Relaxed surfaces of RuPt3 (P4/nmm)

Miller indices refer to the conventional cell with roughly a = 2.8 Å, c = 16.1 Å. A slab's termination, or an adsorbate's site, needn't be the most stable one. Unless it was free, the lattice is the bulk crystal's, which may come from another functional.

A (104) slab (24 Pt and 8 Ru atoms), relaxed in RPBE:
32
Lattice="2.771 0 0 0 19.5129 0 0 0 21.4248" pbc="T T F"
Pt 2.078 6.228 7.242
Pt 2.078 1.242 7.255
Pt 0.693 3.75 7.253
Pt 0.693 8.675 7.252
Pt 2.078 11.115 7.313
Pt 0.693 13.61 7.352
Ru 2.078 16.019 7.448
Ru 0.693 18.258 7.391
Ru 0.693 16.682 9.501
Pt 2.078 19.131 9.506
Pt 0.693 2.142 9.558
Pt 2.078 4.617 9.567
Pt 0.693 7.078 9.576
Pt 2.078 9.547 9.622
Pt 0.693 12.041 9.669
Ru 2.078 14.447 9.663
Pt 0.693 0.522 11.803
Pt 2.078 2.991 11.848
Ru 0.693 15.135 11.762
Pt 2.078 17.54 11.756
Pt 0.693 5.452 11.858
Pt 2.078 7.926 11.866
Pt 0.693 10.451 11.919
Ru 2.078 12.9 11.924
Ru 2.078 11.324 14.034
Ru 0.693 13.563 13.977
Pt 2.078 15.972 14.072
Pt 0.693 18.467 14.111
Pt 2.078 1.394 14.173
Pt 0.693 3.841 14.183
Pt 2.078 6.319 14.172
Pt 0.693 8.827 14.169

A (104) slab with H2O added as an adsorbate (2 H, 1 O, 72 Pt and 24 Ru atoms), relaxed in RPBE with the first 48 atoms held:
99
Lattice="8.313 0 0 0 19.5129 0 0 0 21.4248" pbc="T T F"
Pt 2.078 1.242 6.005
Pt 4.849 1.242 6.005
Pt 7.62 1.242 6.005
Pt 0.693 3.75 6.003
Pt 3.464 3.75 6.003
Pt 6.235 3.75 6.003
Pt 2.078 6.228 5.992
Pt 4.849 6.228 5.992
Pt 7.62 6.228 5.992
Pt 0.693 8.675 6.002
Pt 3.464 8.675 6.002
Pt 6.235 8.675 6.002
Pt 2.078 11.115 6.063
Pt 4.849 11.115 6.063
Pt 7.62 11.115 6.063
Pt 0.693 13.61 6.102
Pt 3.464 13.61 6.102
Pt 6.235 13.61 6.102
Ru 0.693 18.258 6.141
Ru 3.464 18.258 6.141
Ru 6.235 18.258 6.141
Ru 2.078 16.019 6.198
Ru 4.849 16.019 6.198
Ru 7.62 16.019 6.198
Pt 0.693 2.142 8.308
Pt 3.464 2.142 8.308
Pt 6.235 2.142 8.308
Pt 2.078 4.617 8.317
Pt 4.849 4.617 8.317
Pt 7.62 4.617 8.317
Pt 0.693 7.078 8.326
Pt 3.464 7.078 8.326
Pt 6.235 7.078 8.326
Ru 0.693 16.682 8.251
Ru 3.464 16.682 8.251
Ru 6.235 16.682 8.251
Pt 2.078 19.131 8.256
Pt 4.849 19.131 8.256
Pt 7.62 19.131 8.256
Pt 2.078 9.547 8.372
Pt 4.849 9.547 8.372
Pt 7.62 9.547 8.372
Pt 0.693 12.041 8.419
Pt 3.464 12.041 8.419
Pt 6.235 12.041 8.419
Ru 2.078 14.447 8.413
Ru 4.849 14.447 8.413
Ru 7.62 14.447 8.413
Ru 0.689 15.129 10.516
Ru 3.464 15.14 10.507
Ru 6.238 15.128 10.516
Pt 2.079 17.545 10.505
Pt 4.849 17.545 10.505
Pt 7.62 17.545 10.503
Pt 0.693 0.528 10.551
Pt 3.464 0.527 10.552
Pt 6.235 0.528 10.551
Pt 2.078 2.997 10.597
Pt 4.849 2.997 10.597
Pt 7.62 2.998 10.598
Pt 0.693 5.461 10.606
Pt 3.464 5.458 10.607
Pt 6.235 5.461 10.606
Pt 2.079 7.934 10.614
Pt 4.849 7.935 10.615
Pt 7.62 7.936 10.615
Pt 0.683 10.463 10.688
Pt 3.464 10.45 10.658
Pt 6.244 10.463 10.688
Ru 2.077 12.904 10.663
Ru 4.851 12.904 10.663
Ru 7.62 12.897 10.675
Ru 0.712 13.584 12.719
Ru 3.464 13.57 12.718
Ru 6.216 13.583 12.719
Ru 2.102 11.335 12.77
Ru 4.825 11.334 12.77
Pt 2.077 15.98 12.821
Pt 4.85 15.98 12.821
Pt 7.62 15.979 12.82
Pt 2.079 1.405 12.917
Pt 4.849 1.405 12.917
Pt 7.62 1.404 12.917
Pt 0.692 3.852 12.931
Pt 3.464 3.852 12.93
Pt 6.235 3.852 12.931
Pt 2.081 6.326 12.921
Pt 4.847 6.327 12.921
Pt 7.621 6.325 12.922
Pt 0.697 8.815 12.918
Pt 3.464 8.838 12.923
Pt 6.231 8.815 12.92
Ru 7.621 11.319 12.856
Pt 0.693 18.472 12.855
Pt 3.464 18.468 12.855
Pt 6.235 18.472 12.855
O 7.611 11.274 15.199
H 0.097 10.74 15.378
H 6.871 10.655 15.358

A (104) slab with NH3 added as an adsorbate (3 H, 1 N, 72 Pt and 24 Ru atoms), relaxed in RPBE with the first 48 atoms held:
100
Lattice="8.313 0 0 0 19.5129 0 0 0 21.4248" pbc="T T F"
Pt 2.078 1.242 6.005
Pt 4.849 1.242 6.005
Pt 7.62 1.242 6.005
Pt 0.693 3.75 6.003
Pt 3.464 3.75 6.003
Pt 6.235 3.75 6.003
Pt 2.078 6.228 5.992
Pt 4.849 6.228 5.992
Pt 7.62 6.228 5.992
Pt 0.693 8.675 6.002
Pt 3.464 8.675 6.002
Pt 6.235 8.675 6.002
Pt 2.078 11.115 6.063
Pt 4.849 11.115 6.063
Pt 7.62 11.115 6.063
Pt 0.693 13.61 6.102
Pt 3.464 13.61 6.102
Pt 6.235 13.61 6.102
Ru 0.693 18.258 6.141
Ru 3.464 18.258 6.141
Ru 6.235 18.258 6.141
Ru 2.078 16.019 6.198
Ru 4.849 16.019 6.198
Ru 7.62 16.019 6.198
Pt 0.693 2.142 8.308
Pt 3.464 2.142 8.308
Pt 6.235 2.142 8.308
Pt 2.078 4.617 8.317
Pt 4.849 4.617 8.317
Pt 7.62 4.617 8.317
Pt 0.693 7.078 8.326
Pt 3.464 7.078 8.326
Pt 6.235 7.078 8.326
Ru 0.693 16.682 8.251
Ru 3.464 16.682 8.251
Ru 6.235 16.682 8.251
Pt 2.078 19.131 8.256
Pt 4.849 19.131 8.256
Pt 7.62 19.131 8.256
Pt 2.078 9.547 8.372
Pt 4.849 9.547 8.372
Pt 7.62 9.547 8.372
Pt 0.693 12.041 8.419
Pt 3.464 12.041 8.419
Pt 6.235 12.041 8.419
Ru 2.078 14.447 8.413
Ru 4.849 14.447 8.413
Ru 7.62 14.447 8.413
Ru 0.694 15.132 10.518
Ru 3.462 15.132 10.518
Ru 6.235 15.141 10.505
Pt 2.078 17.546 10.505
Pt 4.85 17.547 10.505
Pt 7.62 17.547 10.505
Pt 0.693 0.527 10.552
Pt 3.464 0.528 10.552
Pt 6.235 0.527 10.553
Pt 2.078 2.998 10.598
Pt 4.849 2.996 10.597
Pt 7.62 2.996 10.597
Pt 0.692 5.46 10.606
Pt 3.464 5.46 10.606
Pt 6.235 5.457 10.606
Pt 2.079 7.937 10.611
Pt 4.85 7.936 10.615
Pt 7.619 7.936 10.614
Pt 0.708 10.468 10.696
Pt 3.448 10.468 10.696
Pt 6.235 10.452 10.661
Ru 2.079 12.904 10.66
Ru 4.847 12.903 10.661
Ru 7.622 12.903 10.66
Ru 0.672 13.592 12.711
Ru 3.484 13.592 12.712
Ru 6.235 13.573 12.716
Ru 4.874 11.339 12.768
Ru 7.597 11.34 12.769
Pt 2.078 15.979 12.823
Pt 4.848 15.981 12.823
Pt 7.622 15.982 12.823
Pt 2.078 1.404 12.918
Pt 4.85 1.406 12.918
Pt 7.62 1.406 12.918
Pt 0.694 3.851 12.931
Pt 3.463 3.851 12.931
Pt 6.235 3.852 12.931
Pt 2.078 6.324 12.92
Pt 4.852 6.325 12.921
Pt 7.617 6.324 12.921
Pt 0.688 8.811 12.91
Pt 3.468 8.813 12.912
Pt 6.235 8.84 12.924
Ru 2.079 11.32 12.909
Pt 0.693 18.473 12.857
Pt 3.464 18.473 12.857
Pt 6.235 18.469 12.857
N 2.076 11.338 15.123
H 1.316 10.739 15.451
H 2.955 10.945 15.467
H 1.957 12.266 15.532

A (104) slab with NH3 added as an adsorbate (3 H, 1 N, 72 Pt and 24 Ru atoms), relaxed in RPBE with the first 48 atoms held:
100
Lattice="8.313 0 0 0 19.5129 0 0 0 21.4248" pbc="T T F"
Pt 2.078 1.242 6.005
Pt 4.849 1.242 6.005
Pt 7.62 1.242 6.005
Pt 0.693 3.75 6.003
Pt 3.464 3.75 6.003
Pt 6.235 3.75 6.003
Pt 2.078 6.228 5.992
Pt 4.849 6.228 5.992
Pt 7.62 6.228 5.992
Pt 0.693 8.675 6.002
Pt 3.464 8.675 6.002
Pt 6.235 8.675 6.002
Pt 2.078 11.115 6.063
Pt 4.849 11.115 6.063
Pt 7.62 11.115 6.063
Pt 0.693 13.61 6.102
Pt 3.464 13.61 6.102
Pt 6.235 13.61 6.102
Ru 0.693 18.258 6.141
Ru 3.464 18.258 6.141
Ru 6.235 18.258 6.141
Ru 2.078 16.019 6.198
Ru 4.849 16.019 6.198
Ru 7.62 16.019 6.198
Pt 0.693 2.142 8.308
Pt 3.464 2.142 8.308
Pt 6.235 2.142 8.308
Pt 2.078 4.617 8.317
Pt 4.849 4.617 8.317
Pt 7.62 4.617 8.317
Pt 0.693 7.078 8.326
Pt 3.464 7.078 8.326
Pt 6.235 7.078 8.326
Ru 0.693 16.682 8.251
Ru 3.464 16.682 8.251
Ru 6.235 16.682 8.251
Pt 2.078 19.131 8.256
Pt 4.849 19.131 8.256
Pt 7.62 19.131 8.256
Pt 2.078 9.547 8.372
Pt 4.849 9.547 8.372
Pt 7.62 9.547 8.372
Pt 0.693 12.041 8.419
Pt 3.464 12.041 8.419
Pt 6.235 12.041 8.419
Ru 2.078 14.447 8.413
Ru 4.849 14.447 8.413
Ru 7.62 14.447 8.413
Pt 6.235 0.527 10.55
Ru 0.693 15.136 10.51
Ru 3.464 15.136 10.51
Ru 6.235 15.135 10.511
Pt 2.078 17.544 10.506
Pt 4.849 17.544 10.506
Pt 7.62 17.544 10.506
Pt 0.693 0.525 10.551
Pt 3.464 0.525 10.551
Pt 2.078 2.994 10.596
Pt 4.849 2.998 10.592
Pt 7.621 2.998 10.592
Pt 0.704 5.465 10.644
Pt 3.453 5.465 10.644
Pt 6.235 5.455 10.593
Pt 2.078 7.904 10.647
Pt 4.85 7.934 10.62
Pt 7.62 7.934 10.62
Pt 0.694 10.455 10.658
Pt 3.462 10.455 10.658
Pt 6.235 10.457 10.668
Ru 2.078 12.906 10.67
Ru 4.85 12.906 10.671
Ru 7.619 12.906 10.671
Ru 0.693 13.568 12.724
Ru 3.464 13.568 12.724
Ru 6.235 13.566 12.725
Ru 2.078 11.333 12.778
Ru 4.845 11.33 12.78
Ru 7.624 11.33 12.78
Pt 2.078 15.972 12.823
Pt 4.85 15.972 12.823
Pt 7.62 15.972 12.823
Pt 2.078 1.382 12.92
Pt 4.851 1.388 12.918
Pt 7.618 1.388 12.917
Pt 0.684 3.809 12.927
Pt 3.473 3.809 12.928
Pt 6.235 3.838 12.931
Pt 4.87 6.322 12.913
Pt 7.6 6.322 12.913
Pt 6.235 8.843 12.927
Pt 0.684 8.865 12.913
Pt 3.473 8.865 12.913
Pt 0.692 18.458 12.858
Pt 3.464 18.458 12.858
Pt 6.235 18.464 12.856
Pt 2.078 6.314 13.046
N 2.078 6.306 15.209
H 1.237 5.834 15.547
H 2.902 5.804 15.547
H 2.095 7.262 15.569
